Relaxed structures from a DFT study of these cases:
- an O vacancy with added 2 Cl near the interface of amorphous HfO2 on amorphous In2O3
- an O vacancy near the interface of amorphous HfO2 on amorphous In2O3

They can include metastable forms and reference structures, such as a clean host or a free molecule. Learned potentials proposed many of the starting structures, and made any amorphous part.

A periodic cell (Cl2Hf40In52O157, charge +2), relaxed in r2SCAN:
251
Lattice="11 0 0 0 11 0 0 0 26.2338" pbc="T T T"
O 10.901 9.506 0.012
Hf 5.446 5.558 0.243
Hf 7.719 8.174 0.226
O 9.524 7.201 0.317
O 5.842 9.518 0.25
O 1.063 0.859 0.533
O 10.917 4.609 0.467
In 9.812 0.224 0.635
O 3.787 6.541 0.561
O 7.717 0.884 0.746
In 1.726 5.753 0.747
O 2.687 3.726 0.969
O 2.808 9.735 1.098
In 0.75 2.892 1.312
In 5.705 0.395 1.365
In 4.314 8.355 1.464
O 3.771 1.334 1.566
O 6.434 7.337 1.687
O 8.655 9.396 1.675
O 9.894 2.01 1.844
In 10.693 8.4 1.914
In 7.919 2.89 1.996
O 5.524 4.696 2.03
O 1.505 7.405 2.157
In 2.121 0.198 2.416
O 6.079 2.089 2.608
In 4.169 3.142 2.648
O 1.029 4.902 2.877
O 8.175 4.722 3.084
O 0.174 10.273 3.066
O 1.367 2.022 3.236
O 5.564 10.216 3.206
In 7.399 9.18 3.286
In 6.393 5.996 3.424
In 10.103 5.383 3.524
O 4.234 7.534 3.457
O 9.969 7.491 3.717
In 2.332 6.537 3.845
In 10.291 1.473 3.857
O 8.247 1.997 4.051
O 3.499 4.559 4.162
O 2.679 10.583 4.439
In 6.323 0.991 4.505
O 7.085 7.607 4.508
O 4.333 2.036 4.605
In 1.563 3.674 4.593
O 10.42 3.494 4.69
In 4.221 9.084 4.895
O 7.807 10.431 4.913
In 0.79 9.671 5.028
In 8.24 3.656 5.375
O 6.365 5.05 5.391
O 2.215 8.124 5.385
O 10.665 0.521 5.649
O 9.205 5.534 5.637
O 1.305 5.637 5.589
In 8.904 7.559 5.597
In 4.764 3.741 5.792
In 3.158 0.939 6.021
O 6.661 2.431 6.163
O 5.057 10.716 6.2
O 1.798 2.624 6.385
O 10.324 8.94 6.431
In 8.928 10.625 6.595
O 4.599 7.916 6.694
In 10.746 4.951 6.926
In 2.624 6.757 7.04
In 6.031 6.337 7.129
O 7.578 7.907 7.175
O 4.172 5.197 7.269
In 0.28 1.643 7.449
O 9.628 3.129 7.373
O 1.829 10.908 7.418
O 4.155 2.319 7.456
In 5.967 1.357 7.783
In 5.769 9.318 7.87
O 1.554 5.079 8.14
O 7.375 10.778 8.07
O 10.068 0.149 8.329
O 10.068 6.456 8.269
In 0.24 9.291 8.414
In 2.984 3.677 8.525
O 7.28 5.153 8.577
O 1.691 7.762 8.691
In 8.259 7.166 9.082
O 6.011 7.658 9.135
O 4.697 10.971 9.072
In 2.66 0.406 9.327
O 1.528 2.185 9.311
In 8.668 3.423 9.281
O 6.639 2.376 9.515
In 0.537 5.943 9.711
O 9.562 8.844 9.692
O 10.428 4.236 9.96
In 8.655 10.776 9.991
O 4.085 4.064 10.221
In 6.058 4.506 10.172
O 1.285 10.106 10.188
O 9.331 1.756 10.623
In 5.723 0.862 10.796
In 2.142 8.359 10.778
O 6.726 10.011 10.856
O 3.776 7.264 11.007
In 0.367 2.814 11.092
O 7.947 7.246 11.217
In 5.823 7.975 11.206
O 7.851 4.221 11.255
O 3.634 1.24 11.377
O 0.479 7.16 11.374
O 1.687 4.71 11.557
O 5.781 5.848 11.809
In 9.692 8.229 11.855
In 3.701 5.345 11.97
O 9.049 10.279 12.085
Cl 3.477 10.662 12.171
In 8.325 2.584 12.415
O 6.719 1.23 12.53
O 0.992 1.577 12.737
In 7.686 5.748 12.835
O 10.265 3.646 12.869
In 0.258 5.49 12.967
O 4.521 3.647 13.127
O 5.806 8.736 13.236
In 2.938 2.416 13.32
In 7.235 10.286 13.262
In 10.586 10.969 13.272
O 9.505 6.672 13.405
Cl 2.747 8.578 13.404
O 10.98 8.963 13.424
O 9.277 1.543 14.002
O 7.296 3.706 14.161
O 3.992 5.979 14.198
O 1.6 3.89 14.267
Hf 0.086 2.609 14.648
O 6.551 6.269 14.613
O 3.537 1.103 14.769
Hf 5.398 4.372 14.833
O 0.771 6.375 14.786
Hf 4.843 7.909 14.845
O 8.651 9.171 14.816
O 0.466 0.509 15.128
Hf 10.456 8.017 15.142
O 6.941 0.371 15.156
In 2.259 10.476 15.21
Hf 7.965 2.247 15.592
Hf 2.437 5.514 15.573
O 9.7 3.635 15.659
O 1.239 8.736 15.792
O 4.128 9.75 15.788
O 3.611 3.854 15.938
O 6.268 8.436 16.078
Hf 5.016 0.638 16.187
O 5.944 2.632 16.19
O 9.273 6.474 16.291
O 3.398 7.182 16.375
Hf 8.121 10.1 16.544
O 9.148 0.89 16.586
O 0.9 2.378 16.621
Hf 7.271 6.824 16.558
O 5.78 5.351 16.74
O 10.141 9.521 16.991
Hf 9.441 4.696 17.337
Hf 0.077 0.674 17.435
O 1.751 5.024 17.399
O 8.061 3.213 17.478
Hf 2.228 8.362 17.506
O 6.286 10.734 17.514
O 3.749 1.143 17.648
Hf 2.591 3.071 17.654
O 1.723 10.401 17.678
O 7.963 8.352 17.838
Hf 6.281 3.976 18.04
O 0.6 7.414 18.179
O 7.715 5.589 18.304
O 4.429 3.435 18.548
O 10.641 4.392 18.83
O 8.486 10.391 18.849
Hf 9.91 8.604 18.856
O 1.523 1.585 18.957
O 10.107 1.517 19.052
O 3.156 9.012 19.24
Hf 6.589 9.652 19.153
Hf 2.983 0.112 19.371
Hf 1.215 5.764 19.442
O 5.868 7.802 19.398
O 3.134 6.308 19.53
O 2.162 3.833 19.64
O 4.989 10.664 19.936
O 9.094 7.159 19.96
O 6.155 4.449 20.105
Hf 0.278 2.86 20.151
O 10.565 9.876 20.239
Hf 7.17 6.382 20.278
Hf 8.949 0.587 20.451
Hf 4.129 3.609 20.531
O 7.224 1.772 20.595
Hf 4.051 7.633 20.56
O 0.558 7.368 20.705
O 3.704 1.653 20.784
O 7.211 10.204 21.073
O 0.324 4.859 21.207
O 1.974 10.698 21.218
O 8.462 5.097 21.323
O 9.613 2.451 21.353
Hf 5.659 0.733 21.566
O 5.499 6.63 21.576
Hf 7.48 3.454 21.848
Hf 0.891 9.056 21.762
O 3.239 4.702 21.95
Hf 9.928 6.497 21.877
O 1.116 2.413 22.004
O 7.824 7.566 22.015
O 2.819 7.992 22.103
O 5.403 2.813 22.162
O 9.357 0.081 22.378
O 10.04 8.494 22.657
O 4.281 10.873 22.727
Hf 2.508 1.018 22.816
Hf 8.073 9.528 22.899
Hf 1.354 4.402 23.039
O 6.501 4.747 23.216
Hf 10.266 1.734 23.297
O 0.619 6.39 23.268
Hf 6.577 6.759 23.446
O 6.805 0.294 23.496
O 8.262 2.751 23.519
Hf 4.469 4.381 23.599
O 6.199 8.791 23.677
O 0.848 0.526 23.821
O 3.011 2.804 23.79
O 9.154 6.267 23.922
O 1.18 8.969 23.853
O 10.808 3.593 24.046
O 4.659 6.386 24.127
Hf 2.655 7.268 24.088
O 2.56 5.2 24.462
Hf 5.052 10.275 24.549
Hf 10.484 7.843 24.721
O 8.607 9.01 24.815
O 3.167 0.428 24.853
O 3.541 8.904 24.935
O 9.372 1.062 25.011
Hf 7.45 1.743 25.094
In 9.403 4.691 25.29
O 5.496 1.138 25.548
O 4.974 3.878 25.509
O 6.933 6.539 25.498
Hf 1.794 10.106 25.536
O 1.268 7.306 25.644
In 3.545 2.259 25.85
O 7.869 3.547 26.155

A periodic cell (Cl2Hf40In52O157, charge +2), relaxed in r2SCAN:
251
Lattice="11 0 0 0 11 0 0 0 26.2338" pbc="T T T"
O 10.928 9.518 0.02
Hf 5.383 5.579 0.189
Hf 7.749 8.233 0.228
O 5.877 9.542 0.21
O 9.535 7.211 0.286
O 1.105 0.874 0.52
O 10.934 4.654 0.506
In 9.822 0.243 0.594
O 3.796 6.631 0.63
O 7.731 0.918 0.717
In 1.728 5.824 0.825
O 2.712 3.781 0.954
O 2.856 9.745 1.094
In 5.73 0.433 1.335
In 0.789 2.913 1.299
O 3.791 1.369 1.537
In 4.407 8.434 1.558
O 8.713 9.465 1.648
O 9.934 2.028 1.784
O 6.549 7.509 1.813
In 7.958 2.913 1.969
O 5.551 4.788 2.001
In 10.704 8.473 1.965
O 1.491 7.46 2.241
In 2.168 0.212 2.412
O 6.103 2.147 2.551
In 4.195 3.21 2.591
O 1.075 4.947 2.893
O 8.196 4.734 3.087
O 5.614 10.21 3.111
O 0.238 10.296 3.126
O 1.401 2.045 3.224
In 7.435 9.125 3.259
In 6.449 6.04 3.426
In 10.132 5.391 3.489
O 4.293 7.583 3.526
O 9.789 7.471 3.615
In 10.324 1.441 3.79
In 2.399 6.589 3.895
O 8.293 1.991 3.97
O 3.524 4.638 4.139
In 6.365 1.001 4.426
O 2.78 10.582 4.386
O 4.344 2.138 4.478
O 10.453 3.485 4.634
In 1.598 3.703 4.594
O 7.024 7.649 4.625
O 7.874 10.425 4.825
In 4.359 9.127 4.992
In 0.939 9.757 5.139
In 8.328 3.636 5.346
O 6.453 5.092 5.385
O 2.333 8.151 5.463
O 10.629 0.507 5.601
O 1.347 5.664 5.627
In 8.902 7.536 5.581
In 4.864 3.788 5.689
O 9.279 5.529 5.662
In 3.228 1.031 5.898
O 5.141 10.907 6.006
O 6.74 2.45 6.074
O 1.8 2.627 6.388
O 10.385 8.861 6.355
In 8.947 10.529 6.534
O 4.739 8.069 6.848
In 10.804 4.955 6.964
In 6.094 6.378 7.091
In 2.685 6.775 7.074
O 4.225 5.269 7.177
O 1.864 10.885 7.167
In 0.238 1.56 7.337
O 4.281 2.404 7.284
O 7.698 7.879 7.3
O 9.665 3.115 7.354
In 6 1.293 7.628
O 7.436 10.777 8.005
O 1.585 4.982 8.176
In 5.986 9.189 8.238
O 10.256 6.567 8.304
O 10.122 10.94 8.268
In 3.163 3.723 8.398
In 0.095 8.914 8.416
O 7.406 5.025 8.531
O 1.802 7.688 8.759
O 4.718 10.887 8.887
In 2.667 0.017 9.082
In 8.341 6.956 9.148
In 8.641 3.317 9.245
O 6.05 7.275 9.201
O 0.853 1.962 9.385
O 2.318 2.058 9.445
O 6.59 2.282 9.446
In 0.658 5.821 9.798
O 9.51 8.736 9.777
In 8.725 10.71 9.929
O 10.277 4.322 10.045
O 4.121 4.223 10.145
In 6.093 4.568 10.13
O 1.234 9.973 10.102
O 6.67 9.763 10.413
In 5.773 0.674 10.645
O 9.254 1.698 10.629
In 2.12 8.331 10.897
O 3.773 7.253 11.12
In 0.168 2.854 11.21
O 7.789 4.112 11.268
O 7.975 7.099 11.264
In 5.859 7.827 11.26
O 0.472 7.107 11.425
O 1.641 4.649 11.582
Cl 3.552 0.602 11.687
O 5.789 5.76 11.899
In 9.663 8.175 11.901
In 3.694 5.299 11.963
O 8.946 10.216 12.079
O 6.697 0.998 12.427
In 8.172 2.47 12.418
O 0.866 1.603 12.818
O 10.128 3.688 12.942
In 7.732 5.617 12.875
In 0.234 5.484 13.023
O 4.42 3.63 13.155
O 5.806 8.727 13.216
Cl 2.805 8.962 13.296
In 10.485 10.952 13.305
In 2.831 2.432 13.449
O 10.942 8.964 13.441
In 7.242 10.22 13.418
O 9.49 6.666 13.481
O 9.186 1.525 14.02
O 7.204 3.61 14.141
O 3.961 6.03 14.21
O 1.494 3.911 14.312
O 6.598 6.187 14.624
Hf 10.982 2.609 14.688
O 3.49 1.084 14.824
Hf 5.355 4.39 14.832
O 0.761 6.399 14.819
Hf 4.735 7.981 14.846
O 8.629 9.209 14.846
O 6.885 0.393 15.202
O 0.379 0.511 15.17
Hf 10.439 8.015 15.175
In 2.184 10.493 15.21
Hf 7.898 2.258 15.646
Hf 2.414 5.536 15.601
O 9.6 3.653 15.689
O 1.222 8.738 15.799
O 3.557 3.852 15.919
O 4.047 9.743 15.872
O 6.223 8.437 16.014
Hf 4.959 0.643 16.234
O 5.887 2.646 16.23
O 9.245 6.496 16.333
O 3.379 7.194 16.396
Hf 7.219 6.83 16.539
O 9.106 0.908 16.617
O 0.845 2.398 16.635
Hf 8.091 10.123 16.595
O 5.715 5.37 16.741
O 10.113 9.524 17.002
Hf 9.38 4.717 17.379
O 1.737 5.041 17.422
Hf 0.046 0.683 17.457
O 8.004 3.222 17.529
Hf 2.221 8.396 17.52
O 6.244 10.723 17.537
O 3.718 1.167 17.69
Hf 2.542 3.083 17.673
O 1.692 10.418 17.699
O 7.904 8.367 17.831
Hf 6.223 4.004 18.052
O 0.595 7.44 18.196
O 7.656 5.612 18.304
O 4.374 3.469 18.552
O 10.613 4.418 18.841
Hf 9.888 8.607 18.862
O 8.46 10.396 18.851
O 1.488 1.6 18.966
O 10.074 1.539 19.058
Hf 6.558 9.652 19.179
O 3.129 9.02 19.271
Hf 2.952 0.122 19.4
O 5.832 7.806 19.416
Hf 1.195 5.785 19.46
O 3.12 6.305 19.558
O 2.124 3.845 19.655
O 4.963 10.674 19.947
O 9.069 7.16 19.95
O 6.111 4.471 20.115
Hf 0.247 2.881 20.164
O 10.55 9.88 20.229
Hf 7.14 6.395 20.295
Hf 8.918 0.608 20.451
Hf 4.093 3.623 20.537
O 7.197 1.787 20.587
Hf 4.032 7.632 20.589
O 0.536 7.375 20.728
O 3.673 1.667 20.794
O 7.196 10.218 21.076
O 0.301 4.877 21.224
O 1.946 10.714 21.228
O 9.583 2.474 21.349
O 8.438 5.109 21.318
Hf 5.641 0.746 21.575
O 5.488 6.652 21.619
Hf 7.46 3.464 21.843
Hf 0.872 9.068 21.774
Hf 9.898 6.513 21.889
O 1.089 2.434 22.012
O 3.218 4.723 21.951
O 7.819 7.581 22.009
O 2.792 7.988 22.121
O 5.38 2.829 22.164
O 9.353 0.098 22.363
O 10.03 8.511 22.662
O 4.265 10.873 22.717
Hf 2.493 1.03 22.825
Hf 8.069 9.547 22.9
Hf 1.33 4.421 23.057
O 6.496 4.755 23.224
Hf 10.254 1.756 23.29
O 0.552 6.39 23.317
O 6.794 0.303 23.475
O 8.248 2.752 23.495
Hf 6.623 6.757 23.483
Hf 4.458 4.396 23.587
O 6.217 8.791 23.681
O 0.832 0.541 23.815
O 2.988 2.824 23.79
O 9.066 6.295 23.918
O 1.18 8.979 23.862
O 10.789 3.613 24.07
Hf 2.663 7.29 24.111
O 4.688 6.381 24.194
O 2.566 5.226 24.447
Hf 5.064 10.283 24.54
Hf 10.491 7.87 24.733
O 3.167 0.435 24.836
O 8.632 9.06 24.815
O 3.557 8.919 24.915
O 9.36 1.071 24.983
Hf 7.446 1.779 25.085
In 9.422 4.76 25.328
O 5.496 1.157 25.518
O 4.965 3.875 25.492
O 6.91 6.586 25.567
Hf 1.822 10.105 25.558
O 1.29 7.334 25.665
In 3.534 2.263 25.837
O 7.892 3.575 26.134

A periodic cell (Cl2Hf40In52O157), relaxed in r2SCAN:
251
Lattice="11 0 0 0 11 0 0 0 26.2338" pbc="T T T"
O 10.906 9.511 0.016
Hf 5.42 5.595 0.226
Hf 7.709 8.189 0.226
O 5.854 9.531 0.232
O 9.524 7.214 0.323
O 10.921 4.612 0.448
O 1.067 0.871 0.523
In 9.813 0.223 0.642
O 3.765 6.584 0.562
O 7.719 0.873 0.739
In 1.715 5.768 0.797
O 2.678 3.739 0.973
O 2.813 9.759 1.105
In 0.738 2.9 1.311
In 5.703 0.411 1.356
In 4.317 8.382 1.505
O 3.765 1.35 1.567
O 6.404 7.364 1.687
O 8.65 9.391 1.688
O 9.881 2.009 1.84
In 10.689 8.408 1.929
In 7.915 2.917 2.001
O 5.507 4.724 2.016
O 1.513 7.436 2.185
In 2.115 0.216 2.43
O 6.071 2.107 2.592
In 4.16 3.169 2.653
O 1.017 4.929 2.87
O 8.2 4.792 2.976
O 0.166 10.285 3.058
O 1.347 2.04 3.219
O 5.541 10.221 3.17
In 7.38 9.204 3.301
In 6.433 5.992 3.41
O 4.212 7.582 3.491
In 10.098 5.397 3.552
O 10.011 7.511 3.753
In 10.264 1.49 3.862
In 2.32 6.566 3.89
O 8.219 2.057 4.054
O 3.47 4.603 4.145
In 6.284 1.032 4.515
O 7.127 7.604 4.497
O 2.64 10.617 4.466
O 4.301 2.093 4.604
In 1.543 3.694 4.593
O 10.399 3.501 4.652
In 4.189 9.133 4.925
O 7.795 10.484 4.889
In 0.762 9.681 5.039
O 6.392 5.057 5.369
O 2.199 8.143 5.43
In 8.256 3.651 5.46
O 10.616 0.516 5.642
O 1.278 5.646 5.607
In 8.931 7.561 5.623
O 9.225 5.537 5.657
In 4.729 3.808 5.799
In 3.136 0.973 6.072
O 5.044 10.8 6.133
O 6.633 2.457 6.168
O 1.734 2.588 6.328
O 10.323 8.961 6.456
In 8.882 10.603 6.61
O 4.611 8.017 6.719
In 10.756 4.992 7.005
In 6.038 6.409 7.101
In 2.626 6.778 7.1
O 4.196 5.313 7.188
O 7.593 7.959 7.172
O 9.58 3.168 7.344
In 0.238 1.64 7.44
O 4.113 2.436 7.452
O 1.815 10.953 7.515
In 5.915 1.415 7.784
In 5.71 9.387 7.937
O 7.333 10.826 8.062
O 1.585 5.087 8.173
O 10.01 0.165 8.329
O 10.113 6.564 8.279
In 0.235 9.336 8.47
O 7.312 5.24 8.55
In 2.95 3.621 8.72
O 1.71 7.819 8.751
O 4.651 0.013 8.951
In 8.268 7.227 9.095
O 1.331 2.24 9.245
O 6.037 7.719 9.165
In 8.619 3.465 9.263
In 2.602 0.493 9.49
O 6.591 2.496 9.478
O 9.527 8.906 9.734
In 0.583 6.012 9.752
O 10.371 4.332 9.9
O 4.08 4.639 10.036
In 8.58 10.82 9.998
In 6.069 4.642 10.159
O 1.191 10.164 10.278
O 9.277 1.797 10.617
In 5.503 1.01 10.745
O 3.584 1.967 10.736
O 6.646 10.145 10.845
In 2.154 8.465 10.88
In 0.296 2.892 11.047
O 3.765 7.327 11.044
O 7.844 4.293 11.243
O 7.915 7.313 11.238
In 5.775 8.023 11.24
O 0.454 7.252 11.414
O 1.64 4.793 11.487
O 5.773 5.901 11.865
In 9.652 8.259 11.916
In 3.676 5.396 11.987
Cl 3.789 10.447 11.964
O 8.939 10.306 12.138
In 8.286 2.645 12.401
O 6.585 1.403 12.459
O 1.006 1.585 12.633
In 3.12 2.124 12.845
O 10.268 3.662 12.836
In 7.671 5.802 12.837
In 0.27 5.513 12.994
O 4.458 3.644 13.082
In 6.998 10.443 13.076
In 10.559 0.041 13.195
O 5.823 8.732 13.317
O 9.508 6.645 13.419
Cl 2.569 8.276 13.496
O 10.767 9.038 13.588
O 9.283 1.574 13.951
O 7.304 3.706 14.161
O 1.592 3.955 14.222
O 4.005 5.91 14.234
O 3.608 1.031 14.553
Hf 0.178 2.63 14.593
O 6.549 6.306 14.59
Hf 5.373 4.307 14.802
O 0.737 6.362 14.863
Hf 4.82 7.816 14.883
In 2.287 10.378 14.86
O 0.558 0.525 15.039
O 7.007 0.263 15.084
Hf 10.463 7.948 15.279
O 8.432 8.566 15.278
Hf 7.997 2.214 15.554
Hf 2.417 5.456 15.57
O 9.73 3.578 15.654
O 1.228 8.834 15.849
O 4.032 9.718 15.793
O 3.62 3.813 15.964
Hf 4.964 0.595 16.123
O 5.948 2.545 16.12
O 9.441 6.399 16.445
O 3.337 7.133 16.364
O 5.961 8.203 16.399
O 9.2 0.845 16.515
Hf 7.372 6.878 16.469
O 0.936 2.37 16.595
Hf 8.136 10.082 16.583
O 5.86 5.281 16.659
O 10.151 9.533 17.031
Hf 0.128 0.664 17.396
Hf 9.462 4.615 17.355
O 1.753 4.993 17.419
O 6.267 10.692 17.437
O 8.05 3.135 17.465
Hf 2.285 8.422 17.48
O 3.712 1.096 17.569
Hf 2.611 3.057 17.651
O 7.962 8.337 17.934
O 1.649 10.372 17.884
Hf 6.293 3.95 17.996
O 0.674 7.448 18.2
O 7.724 5.559 18.269
O 4.457 3.362 18.553
O 8.439 10.445 18.815
O 10.664 4.363 18.858
Hf 9.941 8.578 18.863
O 10.154 1.476 19.035
O 1.564 1.615 18.955
Hf 6.564 9.658 19.128
O 3.256 8.987 19.261
Hf 2.982 0.104 19.384
Hf 1.243 5.762 19.431
O 5.884 7.823 19.514
O 3.181 6.237 19.589
O 2.184 3.836 19.658
O 9.167 7.08 19.949
O 5.013 10.764 19.882
Hf 0.31 2.845 20.147
O 6.174 4.449 20.076
Hf 7.206 6.367 20.225
O 10.494 9.844 20.289
Hf 8.963 0.576 20.435
Hf 4.139 3.63 20.524
O 7.241 1.775 20.608
Hf 4.072 7.586 20.605
O 0.597 7.373 20.726
O 3.687 1.672 20.824
O 7.2 10.203 21.061
O 0.343 4.865 21.216
O 1.966 10.688 21.212
O 9.636 2.435 21.333
O 8.456 5.1 21.354
Hf 5.664 0.748 21.55
O 5.526 6.547 21.607
Hf 0.892 9.05 21.786
Hf 7.482 3.452 21.853
Hf 9.945 6.489 21.878
O 1.124 2.412 22.018
O 3.243 4.693 21.969
O 7.842 7.578 21.984
O 2.839 7.979 22.146
O 5.415 2.828 22.155
O 9.348 0.082 22.382
O 10.049 8.485 22.676
O 4.293 10.86 22.71
Hf 2.53 1.024 22.81
Hf 8.071 9.522 22.882
Hf 1.362 4.405 23.045
Hf 10.277 1.724 23.285
O 6.53 4.713 23.276
O 0.604 6.38 23.298
Hf 6.628 6.732 23.43
O 6.808 0.28 23.498
O 8.279 2.719 23.501
Hf 4.484 4.385 23.605
O 6.205 8.768 23.668
O 0.862 0.511 23.807
O 3.023 2.802 23.8
O 9.122 6.269 23.919
O 1.187 8.957 23.874
O 10.805 3.589 24.039
Hf 2.67 7.266 24.127
O 4.695 6.378 24.167
O 2.575 5.202 24.462
Hf 5.067 10.27 24.541
Hf 10.483 7.842 24.735
O 3.182 0.43 24.843
O 8.604 9.013 24.813
O 3.548 8.913 24.947
O 9.392 1.058 25.012
Hf 7.466 1.731 25.09
In 9.4 4.689 25.283
O 5.501 1.146 25.538
O 4.961 3.889 25.525
O 6.945 6.543 25.51
Hf 1.801 10.121 25.54
O 1.263 7.296 25.664
In 3.544 2.267 25.856
O 7.882 3.527 26.14

A periodic cell (Cl2Hf40In52O157), relaxed in r2SCAN:
251
Lattice="11 0 0 0 11 0 0 0 26.2338" pbc="T T T"
O 10.904 9.49 0.017
Hf 7.716 8.153 0.234
O 5.847 9.496 0.246
Hf 5.462 5.558 0.27
O 9.529 7.183 0.322
O 10.94 4.586 0.449
O 1.068 0.848 0.531
In 9.822 0.21 0.642
O 3.795 6.532 0.567
O 7.728 0.85 0.739
In 1.739 5.738 0.765
O 2.695 3.709 0.977
O 2.815 9.731 1.1
In 0.75 2.881 1.327
In 5.716 0.378 1.37
In 4.316 8.345 1.492
O 3.779 1.319 1.576
O 6.415 7.286 1.663
O 8.658 9.36 1.687
O 9.888 1.989 1.855
In 10.709 8.377 1.925
In 7.924 2.899 2.017
O 5.541 4.672 2.046
O 1.535 7.398 2.166
In 2.124 0.188 2.431
O 6.091 2.066 2.608
In 4.177 3.129 2.668
O 1.038 4.894 2.871
O 8.227 4.781 2.965
O 0.183 10.251 3.056
O 1.364 2.011 3.227
O 5.571 10.196 3.189
In 7.417 9.201 3.318
In 6.461 5.965 3.427
O 4.234 7.553 3.478
In 10.122 5.367 3.559
O 10.051 7.486 3.759
In 10.279 1.474 3.877
In 2.34 6.534 3.877
O 8.235 2.051 4.076
O 3.499 4.57 4.153
In 6.31 1.007 4.54
O 7.164 7.586 4.486
O 2.664 10.59 4.464
O 4.33 2.061 4.62
In 1.57 3.666 4.599
O 10.427 3.478 4.67
In 4.215 9.1 4.919
O 7.839 10.475 4.899
In 0.786 9.651 5.03
O 6.418 5.032 5.389
O 2.226 8.114 5.417
In 8.278 3.626 5.497
O 10.658 0.498 5.649
O 1.308 5.622 5.605
In 8.963 7.537 5.626
O 9.248 5.512 5.658
In 4.758 3.772 5.814
In 3.167 0.937 6.077
O 5.071 10.755 6.139
O 6.654 2.427 6.201
O 1.775 2.567 6.336
O 10.356 8.941 6.457
In 8.927 10.588 6.62
O 4.636 7.97 6.709
In 10.788 4.962 7
In 6.058 6.366 7.142
In 2.654 6.753 7.094
O 4.214 5.263 7.21
O 7.622 7.925 7.167
O 9.612 3.143 7.357
In 0.283 1.628 7.458
O 4.142 2.387 7.474
O 1.854 10.934 7.522
In 5.948 1.391 7.834
In 5.754 9.35 7.917
O 7.372 10.8 8.062
O 1.615 5.062 8.169
O 10.056 0.154 8.336
O 10.146 6.529 8.266
In 0.292 9.328 8.464
O 7.34 5.188 8.576
In 2.998 3.616 8.716
O 1.745 7.793 8.746
O 4.703 10.949 8.978
In 8.312 7.192 9.088
O 6.069 7.663 9.137
O 1.387 2.229 9.268
In 8.655 3.442 9.283
In 2.664 0.483 9.487
O 6.637 2.444 9.532
In 0.619 5.99 9.745
O 9.574 8.88 9.702
O 10.405 4.319 9.907
In 8.627 10.802 9.995
O 4.115 4.614 10.062
In 6.103 4.588 10.204
O 1.258 10.148 10.267
O 9.325 1.791 10.624
O 3.684 1.919 10.736
In 5.58 0.893 10.803
O 6.719 10.058 10.849
In 2.193 8.447 10.886
O 3.815 7.321 11.022
In 0.328 2.894 11.068
O 7.974 7.276 11.225
In 5.835 8.002 11.21
O 7.878 4.271 11.283
O 0.5 7.219 11.405
O 1.675 4.781 11.519
O 5.811 5.891 11.889
In 9.714 8.263 11.871
In 3.705 5.403 11.999
O 9.041 10.303 12.086
Cl 3.796 10.443 12.06
In 8.306 2.605 12.414
O 6.692 1.265 12.496
O 1.044 1.609 12.666
In 3.177 2.095 12.81
O 10.285 3.678 12.851
In 7.707 5.797 12.866
In 0.296 5.533 13.03
O 4.478 3.64 13.106
In 10.582 0.032 13.239
In 7.194 10.313 13.206
O 5.869 8.68 13.273
O 9.532 6.706 13.425
Cl 2.629 8.198 13.501
O 10.981 9.035 13.465
O 9.309 1.572 13.98
O 7.296 3.676 14.174
O 1.572 4.037 14.265
O 4.037 5.915 14.258
O 3.582 1.093 14.59
Hf 0.206 2.652 14.588
O 6.573 6.236 14.659
Hf 5.367 4.309 14.826
Hf 4.854 7.862 14.837
O 8.604 9.132 14.81
In 2.321 10.383 14.805
O 0.711 6.419 14.926
O 6.944 0.36 15.125
O 0.577 0.535 15.071
Hf 10.446 8.068 15.185
Hf 7.998 2.225 15.571
O 9.751 3.604 15.646
Hf 2.425 5.51 15.584
O 4.109 9.745 15.685
O 1.24 8.886 15.813
O 3.606 3.837 15.975
Hf 4.97 0.619 16.118
O 6.215 8.391 16.145
O 5.948 2.593 16.19
O 9.249 6.466 16.318
O 3.376 7.199 16.382
Hf 8.092 10.073 16.514
O 9.172 0.837 16.552
O 0.931 2.398 16.605
Hf 7.246 6.788 16.588
O 5.765 5.3 16.763
O 10.091 9.439 16.951
Hf 9.467 4.677 17.301
Hf 0.117 0.695 17.379
O 1.767 5.021 17.426
O 8.083 3.194 17.452
Hf 2.208 8.411 17.481
O 6.249 10.72 17.472
O 3.68 1.071 17.573
Hf 2.607 3.075 17.649
O 7.943 8.338 17.867
O 1.556 10.35 17.929
Hf 6.291 3.923 18.033
O 0.612 7.419 18.174
O 7.714 5.547 18.317
O 4.456 3.322 18.572
O 10.65 4.381 18.822
Hf 9.898 8.601 18.845
O 8.469 10.4 18.823
O 10.14 1.482 19.036
O 1.553 1.629 18.953
Hf 6.573 9.659 19.124
O 3.239 9 19.203
Hf 2.965 0.107 19.371
Hf 1.228 5.764 19.431
O 5.882 7.802 19.422
O 3.154 6.272 19.575
O 2.179 3.846 19.659
O 4.996 10.707 19.919
O 9.117 7.129 19.951
Hf 0.29 2.857 20.136
O 6.152 4.431 20.107
Hf 7.18 6.365 20.26
O 10.486 9.847 20.295
Hf 8.972 0.559 20.439
Hf 4.129 3.6 20.538
O 7.233 1.759 20.599
Hf 4.06 7.629 20.559
O 0.571 7.37 20.71
O 3.681 1.649 20.825
O 7.208 10.188 21.065
O 0.325 4.857 21.206
O 1.958 10.682 21.21
O 9.627 2.429 21.337
O 8.462 5.085 21.331
Hf 5.665 0.725 21.563
O 5.508 6.608 21.573
Hf 7.478 3.44 21.845
Hf 0.877 9.048 21.774
Hf 9.936 6.485 21.872
O 1.121 2.409 22.005
O 3.244 4.687 21.972
O 7.835 7.552 22.011
O 2.827 7.994 22.108
O 5.41 2.798 22.169
O 9.343 0.078 22.392
O 10.039 8.478 22.675
O 4.286 10.854 22.725
Hf 2.521 1.013 22.808
Hf 8.071 9.514 22.892
Hf 1.359 4.395 23.036
O 6.504 4.73 23.226
Hf 10.274 1.723 23.287
O 0.634 6.384 23.264
Hf 6.574 6.745 23.432
O 6.806 0.274 23.505
O 8.264 2.725 23.509
Hf 4.472 4.37 23.616
O 6.194 8.777 23.664
O 0.855 0.512 23.806
O 3.019 2.788 23.802
O 9.172 6.248 23.924
O 1.179 8.956 23.863
O 10.805 3.586 24.034
O 4.655 6.382 24.116
Hf 2.654 7.255 24.087
O 2.561 5.187 24.471
Hf 5.056 10.26 24.551
Hf 10.485 7.827 24.73
O 8.597 8.989 24.818
O 3.174 0.418 24.853
O 3.539 8.894 24.935
O 9.393 1.059 25.016
Hf 7.465 1.722 25.097
In 9.409 4.676 25.296
O 4.979 3.877 25.526
O 6.938 6.524 25.485
Hf 1.8 10.098 25.54
O 5.503 1.125 25.553
O 1.268 7.284 25.651
In 3.554 2.247 25.863
O 7.88 3.521 26.154
